Relaxed structures from a DFT study of tricarbonyl(1,3-cyclohexadiene)ruthenium adsorbed on β-Si3N4(0001) with 6.0 NH2 and 6.0 NH per nm²

They can include metastable forms and reference structures, such as a clean host or a free molecule. Learned potentials proposed many of the starting structures, and made any amorphous part.

A slab (C9H53N69O3RuSi45), relaxed in r2SCAN+rVV10 with the first 60 atoms held:
180
Lattice="13.1581 0 0 -6.5791 11.3953 0 0 0 30" pbc="T T F"
H 10.907 0.976 5
H 6.859 1.361 5
H 1.971 1.461 5
H 4.328 4.775 5
H 0.28 5.159 5
H 8.55 5.26 5
H -2.251 8.573 5
H 6.859 8.957 5
H 1.971 9.058 5
H 4.546 1.866 5.36
H -0.657 2.727 5.36
H 9.268 3.005 5.359
H -2.033 5.664 5.36
H 5.922 6.525 5.36
H 2.689 6.803 5.359
H 4.546 9.463 5.36
H -0.657 10.323 5.36
H -3.89 10.602 5.359
N 8.772 0 6.197
Si 10.487 0.212 6.197
Si 7.731 1.379 6.197
Si 1.52 2.207 6.197
N -0.203 2.392 6.197
N 4.609 2.426 6.197
N 8.752 2.779 6.197
N 2.193 3.798 6.197
Si 3.908 4.011 6.197
Si 1.152 5.177 6.197
Si 8.099 6.006 6.197
N -1.97 6.225 6.197
N 6.376 6.191 6.197
N 2.173 6.577 6.197
N -4.386 7.597 6.197
Si -2.672 7.809 6.197
Si 7.731 8.975 6.197
Si 1.52 9.804 6.197
N -0.203 9.989 6.197
N 4.609 10.023 6.197
N -4.406 10.375 6.197
N 4.386 0 7.649
N 10.985 1.02 7.649
N 1.97 1.372 7.649
N 6.782 1.406 7.649
Si 5.059 1.591 7.649
Si -1.152 2.42 7.649
Si 9.251 3.586 7.649
N -2.193 3.799 7.649
N 4.406 4.818 7.649
N 0.203 5.205 7.649
N 8.549 5.171 7.649
Si -1.52 5.389 7.649
Si 5.427 6.218 7.649
Si 2.672 7.384 7.649
N 4.386 7.597 7.649
N -2.173 8.617 7.649
N 1.97 8.969 7.649
N 6.782 9.003 7.649
Si 5.059 9.188 7.649
Si -1.152 10.017 7.649
Si -3.908 11.183 7.649
N 8.773 0.001 9.132
Si 10.493 0.201 9.102
Si 7.738 1.391 9.103
Si 1.506 2.208 9.102
N -0.219 2.392 9.095
N 4.619 2.413 9.096
N 8.761 2.793 9.097
N 2.193 3.798 9.129
Si 3.914 3.998 9.102
Si 1.159 5.188 9.1
Si 8.084 6.007 9.101
N -1.963 6.211 9.096
N 6.36 6.19 9.093
N 2.179 6.591 9.094
N -4.386 7.597 9.131
Si -2.665 7.798 9.103
Si 7.738 8.988 9.102
Si 1.506 9.805 9.102
N -0.219 9.989 9.095
N 4.618 10.011 9.094
N -4.397 10.389 9.095
N 4.388 0 10.649
N 10.992 1.003 10.559
N 1.953 1.376 10.555
N 6.798 1.42 10.559
Si 5.077 1.587 10.559
Si -1.161 2.409 10.557
Si 9.245 3.603 10.559
N 4.411 4.8 10.556
N 0.216 5.218 10.555
N 8.528 5.175 10.556
Si -1.504 5.387 10.558
Si 5.411 6.208 10.552
Si 2.666 7.401 10.554
N 4.383 7.598 10.641
N -2.167 8.598 10.558
N 1.95 8.974 10.557
N 6.795 9.018 10.556
Si 5.075 9.182 10.554
Si -1.163 10.005 10.557
Si -3.91 11.199 10.556
N -2.193 3.799 10.656
N -0.153 2.423 11.938
N 4.568 2.453 11.941
N 8.755 2.723 11.942
N 6.413 6.227 11.932
N -2.018 6.251 11.941
N 2.177 6.524 11.937
N -0.157 10.015 11.94
N 4.558 10.042 11.936
N -4.404 10.322 11.937
Si 10.479 0.221 12.018
Si 7.725 1.36 12.024
Si 1.544 2.206 12.022
Si 3.902 4.025 12.021
Si 1.152 5.159 12.012
Si 8.105 6.016 12.012
Si -2.683 7.825 12.022
Si 7.722 8.963 12.021
Si 1.538 9.804 12.022
N 2.197 3.797 12.176
N -4.388 7.6 12.182
N 2.196 11.394 12.188
H 4.15 1.822 12.624
H 9.509 2.681 12.627
H -0.478 3.112 12.614
H -2.442 5.622 12.621
H 2.936 6.475 12.616
H 6.072 6.9 12.617
H 4.14 9.408 12.616
H -3.652 10.284 12.624
H -0.5 10.69 12.622
N 10.947 1.105 13.435
N 6.727 1.29 13.432
N 2.104 1.378 13.427
N 4.332 4.928 13.43
N 0.152 5.095 13.423
N 8.645 5.181 13.421
N -2.242 8.721 13.432
N 6.723 8.892 13.428
N 2.1 8.972 13.428
H 11.936 1.308 13.51
H -0.492 5.866 13.547
H 1.795 0.427 13.565
H 6.056 2.03 13.583
H 8.328 4.231 13.551
H 5.309 5.134 13.575
H 1.798 8.018 13.563
H -1.264 8.927 13.572
H 6.054 9.636 13.566
H 10.617 0.673 14.29
H 7.197 1.026 14.285
H 2.047 1.914 14.282
H -1.988 3.835 14.33
H 3.889 4.609 14.281
H 0.67 4.904 14.271
H 8.581 5.711 14.279
H -2.685 8.412 14.286
H 7.215 8.677 14.284
H 2.052 9.503 14.286
H 9.397 2.328 15.321
C 10.693 4.072 15.271
C 9.706 3.23 15.834
H -1.189 5.722 15.776
C -2.052 5.157 16.112
O 1.206 3.108 16.166
H -3.549 6.686 16.167
C 0.117 3.102 16.537
C -3.095 5.96 16.858
Ru -1.688 3.215 17.134
C 9.272 3.592 17.15
H 7.996 5.306 17.073
C 8.988 5.046 17.463
C 11.353 1.355 17.571
H -2.609 6.553 17.635
H 8.639 2.875 17.665
O 11.247 0.239 17.815
H 8.933 5.18 18.545
C -1.392 3.946 18.875
O -1.272 4.439 19.902

A slab (C9H53N69O3RuSi45), relaxed in r2SCAN+rVV10 with the first 60 atoms held:
180
Lattice="13.1581 0 0 -6.5791 11.3953 0 0 0 30" pbc="T T F"
H 10.907 0.976 5
H 6.859 1.361 5
H 1.971 1.461 5
H 4.328 4.775 5
H 0.28 5.159 5
H 8.55 5.26 5
H -2.251 8.573 5
H 6.859 8.957 5
H 1.971 9.058 5
H 4.546 1.866 5.36
H -0.657 2.727 5.36
H 9.268 3.005 5.359
H -2.033 5.664 5.36
H 5.922 6.525 5.36
H 2.689 6.803 5.359
H 4.546 9.463 5.36
H -0.657 10.323 5.36
H -3.89 10.602 5.359
N 8.772 0 6.197
Si 10.487 0.212 6.197
Si 7.731 1.379 6.197
Si 1.52 2.207 6.197
N -0.203 2.392 6.197
N 4.609 2.426 6.197
N 8.752 2.779 6.197
N 2.193 3.798 6.197
Si 3.908 4.011 6.197
Si 1.152 5.177 6.197
Si 8.099 6.006 6.197
N -1.97 6.225 6.197
N 6.376 6.191 6.197
N 2.173 6.577 6.197
N -4.386 7.597 6.197
Si -2.672 7.809 6.197
Si 7.731 8.975 6.197
Si 1.52 9.804 6.197
N -0.203 9.989 6.197
N 4.609 10.023 6.197
N -4.406 10.375 6.197
N 4.386 0 7.649
N 10.985 1.02 7.649
N 1.97 1.372 7.649
N 6.782 1.406 7.649
Si 5.059 1.591 7.649
Si -1.152 2.42 7.649
Si 9.251 3.586 7.649
N -2.193 3.799 7.649
N 4.406 4.818 7.649
N 0.203 5.205 7.649
N 8.549 5.171 7.649
Si -1.52 5.389 7.649
Si 5.427 6.218 7.649
Si 2.672 7.384 7.649
N 4.386 7.597 7.649
N -2.173 8.617 7.649
N 1.97 8.969 7.649
N 6.782 9.003 7.649
Si 5.059 9.188 7.649
Si -1.152 10.017 7.649
Si -3.908 11.183 7.649
N 8.772 0 9.131
Si 10.493 0.201 9.103
Si 7.737 1.39 9.102
Si 1.505 2.209 9.099
N -0.22 2.392 9.094
N 4.617 2.413 9.095
N 8.758 2.792 9.095
N 2.192 3.799 9.13
Si 3.914 3.999 9.103
Si 1.159 5.19 9.102
Si 8.085 6.006 9.102
N -1.962 6.211 9.095
N 6.36 6.191 9.095
N 2.181 6.591 9.096
N -4.386 7.597 9.133
Si -2.665 7.797 9.102
Si 7.738 8.987 9.102
Si 1.506 9.805 9.102
N -0.219 9.989 9.095
N 4.618 10.01 9.096
N -4.398 10.388 9.095
N 10.989 1.003 10.557
N 1.952 1.376 10.551
N 6.793 1.419 10.557
Si 5.074 1.588 10.557
Si -1.165 2.408 10.556
Si 9.245 3.601 10.557
N 10.964 3.798 10.647
N 4.411 4.802 10.556
N 0.216 5.22 10.557
N 8.531 5.175 10.557
Si -1.504 5.384 10.556
Si 5.416 6.207 10.555
Si 2.668 7.401 10.557
N -2.168 8.598 10.557
N 1.953 8.975 10.557
N 6.796 9.017 10.558
Si 5.076 9.185 10.559
Si -1.163 10.005 10.557
Si -3.913 11.199 10.555
N 4.385 0 10.653
N 4.387 7.598 10.65
N -0.157 2.425 11.935
N 4.562 2.455 11.938
N 8.751 2.725 11.94
N -2.017 6.246 11.938
N 6.423 6.216 11.937
N 2.173 6.528 11.94
N -0.156 10.018 11.938
N 4.565 10.051 11.941
N -4.404 10.318 11.939
Si 10.478 0.229 12.024
Si 7.723 1.362 12.019
Si 1.537 2.218 12.007
Si 3.899 4.03 12.023
Si 1.144 5.165 12.021
Si 8.117 6.005 12.021
Si -2.679 7.819 12.018
Si 7.724 8.956 12.021
Si 1.539 9.806 12.021
N 8.772 0.001 12.185
N 2.194 3.803 12.177
N -4.385 7.595 12.189
H 4.138 1.824 12.618
H 9.511 2.676 12.62
H -0.496 3.099 12.62
H -2.431 5.613 12.621
H 2.929 6.481 12.623
H 6.074 6.885 12.621
H 4.149 9.418 12.623
H -3.635 10.263 12.607
H -0.496 10.693 12.622
N 10.917 1.133 13.428
N 6.717 1.298 13.432
N 2.098 1.37 13.404
N 4.335 4.927 13.431
N 0.149 5.088 13.432
N 8.678 5.175 13.429
N -2.229 8.72 13.424
N 6.73 8.889 13.431
N 2.1 8.977 13.43
H 1.751 0.426 13.502
H -1.246 8.918 13.546
H 11.894 1.345 13.565
H 6.071 2.067 13.553
H 8.372 4.223 13.567
H 5.315 5.127 13.572
H -0.517 5.832 13.577
H 1.792 8.025 13.57
H 6.05 9.614 13.603
H 10.493 0.818 14.289
H 7.235 1.121 14.283
H 1.993 1.88 14.27
H 3.893 4.618 14.285
H 0.649 4.866 14.282
H 8.632 5.71 14.284
H -2.646 8.387 14.282
H 7.156 8.54 14.275
H 2.051 9.515 14.283
H 4.207 0.24 14.932
H -4.475 10.222 14.94
C -3.882 10.351 15.838
C -2.705 11.136 15.835
O -0.576 1.009 16.394
O 3.108 3.565 16.39
C 0.533 0.918 16.675
C 2.823 2.49 16.679
Ru 2.376 0.692 17.136
C -4.289 9.865 17.124
C -2.108 11.327 17.122
H 5.275 0.66 17.175
H -5.27 9.4 17.175
H -3.022 8.263 17.765
H -1.11 9.547 17.762
C -3.251 9.293 18.066
C -1.975 10.149 18.065
C 2.258 0.865 19.035
H -3.672 9.229 19.071
H -1.756 10.514 19.07
O 2.228 0.905 20.18

A slab (C9H53N69O3RuSi45), relaxed in r2SCAN+rVV10 with the first 60 atoms held:
180
Lattice="13.1581 0 0 -6.5791 11.3953 0 0 0 30" pbc="T T F"
H 10.907 0.976 5
H 6.859 1.361 5
H 1.971 1.461 5
H 4.328 4.775 5
H 0.28 5.159 5
H 8.55 5.26 5
H -2.251 8.573 5
H 6.859 8.957 5
H 1.971 9.058 5
H 4.546 1.866 5.36
H -0.657 2.727 5.36
H 9.268 3.005 5.359
H -2.033 5.664 5.36
H 5.922 6.525 5.36
H 2.689 6.803 5.359
H 4.546 9.463 5.36
H -0.657 10.323 5.36
H -3.89 10.602 5.359
N 8.772 0 6.197
Si 10.487 0.212 6.197
Si 7.731 1.379 6.197
Si 1.52 2.207 6.197
N -0.203 2.392 6.197
N 4.609 2.426 6.197
N 8.752 2.779 6.197
N 2.193 3.798 6.197
Si 3.908 4.011 6.197
Si 1.152 5.177 6.197
Si 8.099 6.006 6.197
N -1.97 6.225 6.197
N 6.376 6.191 6.197
N 2.173 6.577 6.197
N -4.386 7.597 6.197
Si -2.672 7.809 6.197
Si 7.731 8.975 6.197
Si 1.52 9.804 6.197
N -0.203 9.989 6.197
N 4.609 10.023 6.197
N -4.406 10.375 6.197
N 4.386 0 7.649
N 10.985 1.02 7.649
N 1.97 1.372 7.649
N 6.782 1.406 7.649
Si 5.059 1.591 7.649
Si -1.152 2.42 7.649
Si 9.251 3.586 7.649
N -2.193 3.799 7.649
N 4.406 4.818 7.649
N 0.203 5.205 7.649
N 8.549 5.171 7.649
Si -1.52 5.389 7.649
Si 5.427 6.218 7.649
Si 2.672 7.384 7.649
N 4.386 7.597 7.649
N -2.173 8.617 7.649
N 1.97 8.969 7.649
N 6.782 9.003 7.649
Si 5.059 9.188 7.649
Si -1.152 10.017 7.649
Si -3.908 11.183 7.649
N 8.771 0.001 9.133
Si 10.493 0.2 9.102
Si 7.737 1.391 9.102
Si 1.506 2.208 9.1
N -0.219 2.39 9.094
N 4.617 2.412 9.095
N 8.758 2.792 9.094
N 2.193 3.799 9.129
Si 3.914 3.999 9.102
Si 1.16 5.19 9.102
Si 8.084 6.006 9.102
N -1.962 6.211 9.093
N 6.36 6.192 9.095
N 2.18 6.592 9.096
N -4.386 7.597 9.131
Si -2.665 7.796 9.101
Si 7.738 8.987 9.103
Si 1.505 9.805 9.103
N -0.22 9.989 9.097
N 4.617 10.01 9.095
N -4.398 10.389 9.096
N 10.991 1.001 10.557
N 1.952 1.376 10.555
N 6.793 1.421 10.559
Si 5.073 1.588 10.557
Si -1.164 2.407 10.554
Si 9.248 3.603 10.553
N -2.192 3.796 10.641
N 4.411 4.802 10.555
N 0.216 5.219 10.556
N 8.53 5.174 10.556
Si -1.503 5.381 10.552
Si 5.415 6.208 10.556
Si 2.666 7.402 10.559
N 4.385 7.598 10.649
N -2.167 8.597 10.557
N 1.95 8.976 10.559
N 6.795 9.018 10.558
Si 5.075 9.185 10.557
Si -1.164 10.004 10.559
Si -3.913 11.198 10.558
N 4.385 0 10.656
N -0.159 2.423 11.936
N 4.557 2.455 11.938
N 8.762 2.725 11.935
N -2.02 6.239 11.933
N 6.421 6.218 11.937
N 2.171 6.528 11.941
N -0.157 10.02 11.942
N 4.563 10.05 11.94
N -4.405 10.32 11.941
Si 10.478 0.228 12.022
Si 7.728 1.369 12.018
Si 1.535 2.217 12.011
Si 3.897 4.033 12.022
Si 1.142 5.165 12.021
Si 8.114 6.004 12.021
Si -2.683 7.81 12.013
Si 7.723 8.957 12.022
Si 1.539 9.809 12.024
N 8.772 0.004 12.188
N 2.192 3.803 12.176
N 8.771 7.594 12.182
H 4.122 1.828 12.614
H 9.52 2.68 12.616
H -0.497 3.104 12.616
H -2.433 5.607 12.618
H 2.926 6.481 12.624
H 6.077 6.888 12.624
H 4.15 9.416 12.623
H -3.648 10.268 12.621
H -0.497 10.693 12.627
N 10.917 1.131 13.428
N 6.728 1.334 13.435
N 2.088 1.381 13.423
N 4.333 4.932 13.427
N 0.146 5.086 13.43
N 8.675 5.174 13.428
N -2.23 8.695 13.422
N 6.726 8.891 13.432
N 2.098 8.979 13.432
H 1.742 0.439 13.545
H 6.055 2.087 13.507
H 11.894 1.347 13.562
H 8.366 4.223 13.566
H 5.311 5.139 13.567
H -0.522 5.829 13.576
H 1.793 8.029 13.582
H -1.248 8.895 13.552
H 6.059 9.636 13.572
H 4.236 0.158 14.33
H 10.482 0.823 14.286
H 7.269 1.272 14.289
H 1.994 1.925 14.271
H 3.895 4.616 14.281
H 0.643 4.861 14.281
H 8.616 5.709 14.284
H -2.657 8.375 14.279
H 7.215 8.661 14.286
H 2.087 9.518 14.285
H -0.138 10.804 15.317
C -2.299 11.028 15.275
C -1.069 10.614 15.836
H -4.367 11.288 15.786
C -3.439 10.837 16.122
O 3.235 3.292 16.154
H -3.986 8.769 16.194
C 3.799 2.36 16.526
C -3.594 9.535 16.878
Ru 4.628 0.755 17.127
H -1.975 8.094 17.103
C -1.153 10.067 17.157
C 6.288 1.612 17.544
C -2.257 9.084 17.484
H -4.35 9.655 17.656
H -0.211 9.892 17.669
O 7.301 2.098 17.772
H -2.34 8.98 18.567
C 3.861 0.647 18.875
O 3.386 0.507 19.907

A slab (C9H53N69O3RuSi45), relaxed in r2SCAN+rVV10 with the first 60 atoms held:
180
Lattice="13.1581 0 0 -6.5791 11.3953 0 0 0 30" pbc="T T F"
H 10.907 0.976 5
H 6.859 1.361 5
H 1.971 1.461 5
H 4.328 4.775 5
H 0.28 5.159 5
H 8.55 5.26 5
H -2.251 8.573 5
H 6.859 8.957 5
H 1.971 9.058 5
H 4.546 1.866 5.36
H -0.657 2.727 5.36
H 9.268 3.005 5.359
H -2.033 5.664 5.36
H 5.922 6.525 5.36
H 2.689 6.803 5.359
H 4.546 9.463 5.36
H -0.657 10.323 5.36
H -3.89 10.602 5.359
N 8.772 0 6.197
Si 10.487 0.212 6.197
Si 7.731 1.379 6.197
Si 1.52 2.207 6.197
N -0.203 2.392 6.197
N 4.609 2.426 6.197
N 8.752 2.779 6.197
N 2.193 3.798 6.197
Si 3.908 4.011 6.197
Si 1.152 5.177 6.197
Si 8.099 6.006 6.197
N -1.97 6.225 6.197
N 6.376 6.191 6.197
N 2.173 6.577 6.197
N -4.386 7.597 6.197
Si -2.672 7.809 6.197
Si 7.731 8.975 6.197
Si 1.52 9.804 6.197
N -0.203 9.989 6.197
N 4.609 10.023 6.197
N -4.406 10.375 6.197
N 4.386 0 7.649
N 10.985 1.02 7.649
N 1.97 1.372 7.649
N 6.782 1.406 7.649
Si 5.059 1.591 7.649
Si -1.152 2.42 7.649
Si 9.251 3.586 7.649
N -2.193 3.799 7.649
N 4.406 4.818 7.649
N 0.203 5.205 7.649
N 8.549 5.171 7.649
Si -1.52 5.389 7.649
Si 5.427 6.218 7.649
Si 2.672 7.384 7.649
N 4.386 7.597 7.649
N -2.173 8.617 7.649
N 1.97 8.969 7.649
N 6.782 9.003 7.649
Si 5.059 9.188 7.649
Si -1.152 10.017 7.649
Si -3.908 11.183 7.649
N 8.772 0 9.131
Si 10.493 0.2 9.102
Si 7.739 1.391 9.101
Si 1.505 2.208 9.1
N -0.219 2.393 9.094
N 4.618 2.413 9.096
N 8.76 2.792 9.095
N 2.193 3.799 9.131
Si 3.914 3.999 9.103
Si 1.158 5.189 9.103
Si 8.084 6.006 9.103
N -1.961 6.213 9.095
N 6.359 6.189 9.096
N 2.181 6.59 9.095
N -4.386 7.596 9.131
Si -2.665 7.798 9.102
Si 7.738 8.986 9.102
Si 1.506 9.805 9.102
N -0.219 9.989 9.095
N 4.617 10.009 9.095
N -4.398 10.388 9.094
N 10.991 1.003 10.556
N 1.952 1.376 10.552
N 6.797 1.42 10.556
Si 5.077 1.589 10.558
Si -1.165 2.41 10.555
Si 9.247 3.603 10.556
N -2.193 3.801 10.648
N 4.411 4.799 10.559
N 0.216 5.219 10.558
N 8.53 5.174 10.557
Si -1.503 5.388 10.558
Si 5.415 6.205 10.559
Si 2.666 7.399 10.556
N -2.169 8.602 10.557
N 1.953 8.973 10.556
N 6.794 9.012 10.555
Si 5.075 9.181 10.556
Si -1.162 10.007 10.557
Si -3.912 11.198 10.555
N 4.387 0.002 10.654
N 4.385 7.595 10.65
N -0.16 2.423 11.936
N 4.564 2.455 11.942
N 8.759 2.723 11.937
N 6.42 6.213 11.943
N -2.015 6.255 11.941
N 2.168 6.525 11.938
N -0.155 10.016 11.939
N 4.567 10.048 11.937
N -4.405 10.316 11.933
Si 10.483 0.225 12.02
Si 7.733 1.359 12.014
Si 1.533 2.211 12.012
Si 3.894 4.027 12.023
Si 1.14 5.162 12.025
Si 8.116 6.005 12.022
Si -2.684 7.826 12.018
Si 7.719 8.956 12.02
Si 1.54 9.803 12.02
N 2.191 3.798 12.185
N 8.771 7.595 12.184
N 2.199 11.392 12.181
H 4.129 1.817 12.608
H 9.517 2.678 12.619
H -0.498 3.1 12.618
H -2.431 5.621 12.623
H 2.921 6.495 12.623
H 6.081 6.89 12.625
H 4.161 9.416 12.626
H -3.65 10.269 12.615
H -0.49 10.697 12.621
N 10.921 1.125 13.429
N 6.728 1.292 13.418
N 2.089 1.358 13.407
N 4.324 4.921 13.434
N 0.145 5.085 13.432
N 8.68 5.174 13.428
N -2.245 8.732 13.432
N 6.724 8.891 13.431
N 2.097 8.973 13.43
H 1.749 0.412 13.517
H 6.068 2.047 13.534
H 11.901 1.329 13.563
H 8.373 4.221 13.562
H 5.287 5.15 13.621
H -0.526 5.823 13.582
H 1.773 8.028 13.577
H -1.258 8.916 13.557
H 6.07 9.648 13.569
H 10.497 0.793 14.284
H 7.219 1.096 14.28
H 2.009 1.871 14.275
H 0.609 4.818 14.288
H 3.784 4.757 14.27
H 8.616 5.708 14.284
H -2.655 8.364 14.281
H 7.229 8.698 14.285
H 2.057 9.516 14.281
H 4.095 0.034 14.763
H 4.39 2.545 14.956
C 4.42 0.49 15.691
C 4.585 1.891 15.799
O -5.853 10.741 16.269
C 1.538 0.09 16.591
O 1.32 3.82 16.567
C 1.896 2.851 16.787
H -2.294 10.118 16.9
C -2.012 11.166 16.921
Ru 2.939 1.285 17.108
C 4.88 2.372 17.117
H 4.856 3.449 17.252
H 0.045 11.035 17.488
H 6.902 1.924 17.648
C 5.707 0.115 17.857
C 5.893 1.635 17.968
H -1.066 11.072 18.838
C 2.788 1.159 19.01
H 5.798 1.96 19.005
O 2.775 1.079 20.153
